Relaxed structures: SrCoO6I

In SrCoO6I, every I atom was replaced by Cl or Br. Each began in the structure of SrCoO6I, and the atoms and the lattice relaxed within its symmetry.

SrCoO6I (P312), relaxed in LDA+U (VASP):
{"group": "P312", "cell": {"a": 4.959, "c": 5.36}, "sites": [["Co", "1d", "1/3", "2/3", 0.5], ["I", "1f", "2/3", "1/3", 0.5], ["O", "6l", 0.0018, 0.3764, 0.6975], ["Sr", "1a", 0, 0, 0]]}

SrCoO6I (P312), relaxed in MS2 (VASP):
{"group": "P312", "cell": {"a": 5.018, "c": 5.467}, "sites": [["Co", "1d", "1/3", "2/3", 0.5], ["I", "1f", "2/3", "1/3", 0.5], ["O", "6l", 0.3766, 0.002, 0.6949], ["Sr", "1a", 0, 0, 0]]}

SrCoO6I (P312), relaxed in PBEsol+U (SIESTA):
{"group": "P312", "cell": {"a": 5.079, "c": 5.428}, "sites": [["Co", "1d", "1/3", "2/3", 0.5], ["I", "1f", "2/3", "1/3", 0.5], ["O", "6l", 0.0113, 0.3815, 0.7008], ["Sr", "1a", 0, 0, 0]]}

SrCoO6Cl (P312), relaxed in PBEsol (our DFT code):
{"group": "P312", "cell": {"a": 4.742, "c": 5.36}, "sites": [["Cl", "1f", "2/3", "1/3", 0.5], ["Co", "1d", "1/3", "2/3", 0.5], ["O", "6l", 0.3862, 0.0203, 0.6839], ["Sr", "1a", 0, 0, 0]]}

SrCoO6Cl (P312), relaxed in r2SCAN (our DFT code):
{"group": "P312", "cell": {"a": 4.737, "c": 5.393}, "sites": [["Cl", "1f", "2/3", "1/3", 0.5], ["Co", "1d", "1/3", "2/3", 0.5], ["O", "6l", 0.3887, 0.0264, 0.6812], ["Sr", "1a", 0, 0, 0]]}

SrCoO6Cl (P312), relaxed in LDA+U (VASP):
{"group": "P312", "cell": {"a": 4.677, "c": 5.292}, "sites": [["Cl", "1f", "2/3", "1/3", 0.5], ["Co", "1d", "1/3", "2/3", 0.5], ["O", "6l", 0.3897, 0.0271, 0.6827], ["Sr", "1a", 0, 0, 0]]}

SrCoO6Cl (P312), relaxed in MS2 (VASP):
{"group": "P312", "cell": {"a": 4.749, "c": 5.405}, "sites": [["Cl", "1f", "2/3", "1/3", 0.5], ["Co", "1d", "1/3", "2/3", 0.5], ["O", "6l", 0.3892, 0.0268, 0.6818], ["Sr", "1a", 0, 0, 0]]}

SrCoO6Cl (P312), relaxed in PBEsol+U (SIESTA):
{"group": "P312", "cell": {"a": 4.764, "c": 5.369}, "sites": [["Cl", "1f", "2/3", "1/3", 0.5], ["Co", "1d", "1/3", "2/3", 0.5], ["O", "6l", 0.3873, 0.0214, 0.6855], ["Sr", "1a", 0, 0, 0]]}

SrCoO6Br (P312), relaxed in PBEsol (our DFT code):
{"group": "P312", "cell": {"a": 4.891, "c": 5.395}, "sites": [["Br", "1f", "2/3", "1/3", 0.5], ["Co", "1d", "1/3", "2/3", 0.5], ["O", "6l", 0.3759, 0.0008, 0.6916], ["Sr", "1a", 0, 0, 0]]}

SrCoO6Br (P312), relaxed in LDA+U (VASP):
{"group": "P312", "cell": {"a": 4.817, "c": 5.346}, "sites": [["Br", "1f", "2/3", "1/3", 0.5], ["Co", "1d", "1/3", "2/3", 0.5], ["O", "6l", 0.3804, 0.008, 0.6915], ["Sr", "1a", 0, 0, 0]]}

SrCoO6Br (P312), relaxed in MS2 (VASP):
{"group": "P312", "cell": {"a": 4.888, "c": 5.455}, "sites": [["Br", "1f", "2/3", "1/3", 0.5], ["Co", "1d", "1/3", "2/3", 0.5], ["O", "6l", 0.3805, 0.0087, 0.6899], ["Sr", "1a", 0, 0, 0]]}

SrCoO6Br (P312), relaxed in PBEsol+U (SIESTA):
{"group": "P312", "cell": {"a": 4.919, "c": 5.412}, "sites": [["Br", "1f", "2/3", "1/3", 0.5], ["Co", "1d", "1/3", "2/3", 0.5], ["O", "6l", 0.377, 0.0003, 0.6942], ["Sr", "1a", 0, 0, 0]]}

SrCoO6Br (P312), held on the lattice of SrCoO6I, relaxed in HSE06 (our DFT code):
{"group": "P312", "cell": {"a": 4.999, "c": 5.456}, "sites": [["Br", "1f", "2/3", "1/3", 0.5], ["Co", "1d", "1/3", "2/3", 0.5], ["O", "6l", 0.3895, 0.0187, 0.6849], ["Sr", "1a", 0, 0, 0]]}

SrCoO6Br (P312), held on the lattice of SrCoO6I, relaxed in PBEsol (our DFT code):
{"group": "P312", "cell": {"a": 5.021, "c": 5.41}, "sites": [["Br", "1f", "2/3", "1/3", 0.5], ["Co", "1d", "1/3", "2/3", 0.5], ["O", "6l", 0.001, 0.3787, 0.6907], ["Sr", "1a", 0, 0, 0]]}

SrCoO6Br (P312), held on the lattice of SrCoO6I, relaxed in r2SCAN (our DFT code):
{"group": "P312", "cell": {"a": 5.014, "c": 5.452}, "sites": [["Br", "1f", "2/3", "1/3", 0.5], ["Co", "1d", "1/3", "2/3", 0.5], ["O", "6l", 0.3835, 0.0086, 0.6884], ["Sr", "1a", 0, 0, 0]]}

SrCoO6Br (P312), held on the lattice of SrCoO6I, relaxed in LDA+U (VASP):
{"group": "P312", "cell": {"a": 4.959, "c": 5.361}, "sites": [["Br", "1f", "2/3", "1/3", 0.5], ["Co", "1d", "1/3", "2/3", 0.5], ["O", "6l", 0.3848, 0.0094, 0.6905], ["Sr", "1a", 0, 0, 0]]}

SrCoO6Br (P312), held on the lattice of SrCoO6I, relaxed in MS2 (VASP):
{"group": "P312", "cell": {"a": 5.019, "c": 5.466}, "sites": [["Br", "1f", "2/3", "1/3", 0.5], ["Co", "1d", "1/3", "2/3", 0.5], ["O", "6l", 0.3844, 0.0095, 0.6893], ["Sr", "1a", 0, 0, 0]]}

SrCoO6Br (P312), held on the lattice of SrCoO6I, relaxed in PBEsol+U (SIESTA):
{"group": "P312", "cell": {"a": 5.079, "c": 5.428}, "sites": [["Br", "1f", "2/3", "1/3", 0.5], ["Co", "1d", "1/3", "2/3", 0.5], ["O", "6l", 0.0011, 0.3809, 0.6934], ["Sr", "1a", 0, 0, 0]]}
